Relaxed structures from a DFT study of atomic N adsorbed on bare bixbyite In2O3(111)

They can include metastable forms and reference structures, such as a clean host or a free molecule. Learned potentials proposed many of the starting structures, and made any amorphous part.

A slab (In48NO72, net moment 1 μB), relaxed in r2SCAN+rVV10 with the first 40 atoms held:
121
Lattice="14.3236 0 0 -7.1618 12.4046 0 0 0 25" pbc="T T F"
O -0.072 6.263 5
O 1.769 9.211 5
O -1.705 9.331 5
O 3.417 6.011 5.369
O -3.668 6.436 5.37
O 0.243 12.359 5.369
O 10.505 0.03 5.508
O 8.788 2.981 5.468
O 1.933 3.287 5.507
O 5.347 3.3 5.468
O 7.343 6.12 5.468
O 9.039 9.083 5.508
In -0.003 8.268 5.784
In 6.966 1.944 5.857
In 9.152 5.06 5.857
In 5.36 5.396 5.857
In -1.804 5.543 5.966
In 3.259 8.071 5.965
In -1.462 11.191 5.966
In 10.611 2.016 6.104
In 3.6 2.203 6.105
In 1.517 5.307 6.093
In 7.268 8.181 6.105
In -3.327 8.433 6.094
In 1.802 11.065 6.093
In 0.326 2.225 6.333
In -5.4 11.005 6.333
In 5.066 11.575 6.333
O 1.904 0.682 6.372
O 12.775 1.308 6.37
O 6.798 10.41 6.373
O 5.116 0.781 6.595
O 11.085 4.04 6.595
O 5.277 7.579 6.595
O -0.346 4.232 6.854
O 3.665 9.989 6.854
O -3.326 10.585 6.854
O 1.596 7.308 7.069
O -1.633 7.364 7.07
O 0.03 10.133 7.069
O 7.229 2.193 7.957
O 5.446 5.049 7.961
O 8.802 5.137 7.954
O 10.514 1.811 8.231
O 3.468 2.379 8.244
O 7.491 8.209 8.25
O 1.931 4.872 8.374
O -3.919 8.3 8.396
O 1.977 11.638 8.38
O 0.313 1.988 8.485
O -5.592 11.141 8.482
O 5.298 11.673 8.481
In 5.369 1.3 8.731
In 10.528 3.978 8.746
In 2.043 0.828 8.804
In 12.572 1.371 8.783
In 5.601 7.132 8.757
In 6.867 10.226 8.853
In -0.004 4.15 8.97
In 7.154 4.123 8.964
In -3.594 10.328 8.979
In 3.582 10.335 8.979
In 1.743 6.916 9.115
In -2.049 7.439 9.119
In 0.295 10.452 9.119
In 8.718 1.139 9.189
In 3.791 4.287 9.19
In 8.97 6.94 9.155
O -0.308 6.294 9.498
O 1.875 8.999 9.496
O -1.604 9.547 9.521
O -1.931 3.401 9.577
O 5.219 9.055 9.626
O -3.237 12.379 9.551
O 6.823 0.062 9.724
O 10.865 5.864 9.701
O 3.806 6.472 9.726
O 5.512 3.105 9.989
O 8.866 3.213 9.992
O 7.091 6.047 9.978
O 12.666 0.969 10.836
O 1.653 0.827 10.913
O 7.235 10.573 10.964
O 0.339 4.036 11.09
O 3.493 10.677 11.111
O -3.92 10.198 11.182
O 9.049 0.686 11.347
O 3.23 4.223 11.342
O 9.218 7.4 11.297
In -0.323 6.052 11.631
O 1.548 6.958 11.6
O -1.937 7.584 11.595
In 2.083 9.095 11.635
O 0.349 10.256 11.6
In -1.776 9.655 11.655
In -3.679 12.345 11.713
In -1.548 2.982 11.827
In 10.731 6.015 11.835
In 7.082 0.069 11.852
In 3.695 6.252 11.856
In 8.617 9.283 11.911
In 5.345 9.589 11.868
In 14.225 0.072 12.026
In 11.036 0.189 11.989
In 1.794 2.736 11.97
In 8.958 2.855 12.092
In 5.183 3.211 12.088
In 7.334 6.233 12.075
O 6.977 2.13 12.487
O 8.978 4.943 12.498
O -1.919 4.978 12.463
O 5.507 5.267 12.509
O 3.806 8.238 12.468
O 6.878 8.231 12.5
O -1.865 11.589 12.458
O 3.664 1.851 12.574
O 10.905 2.248 12.589
O 0.05 1.995 12.9
O 5.419 11.466 12.923
O -5.339 11.748 13.381
N -5.373 10.546 13.746
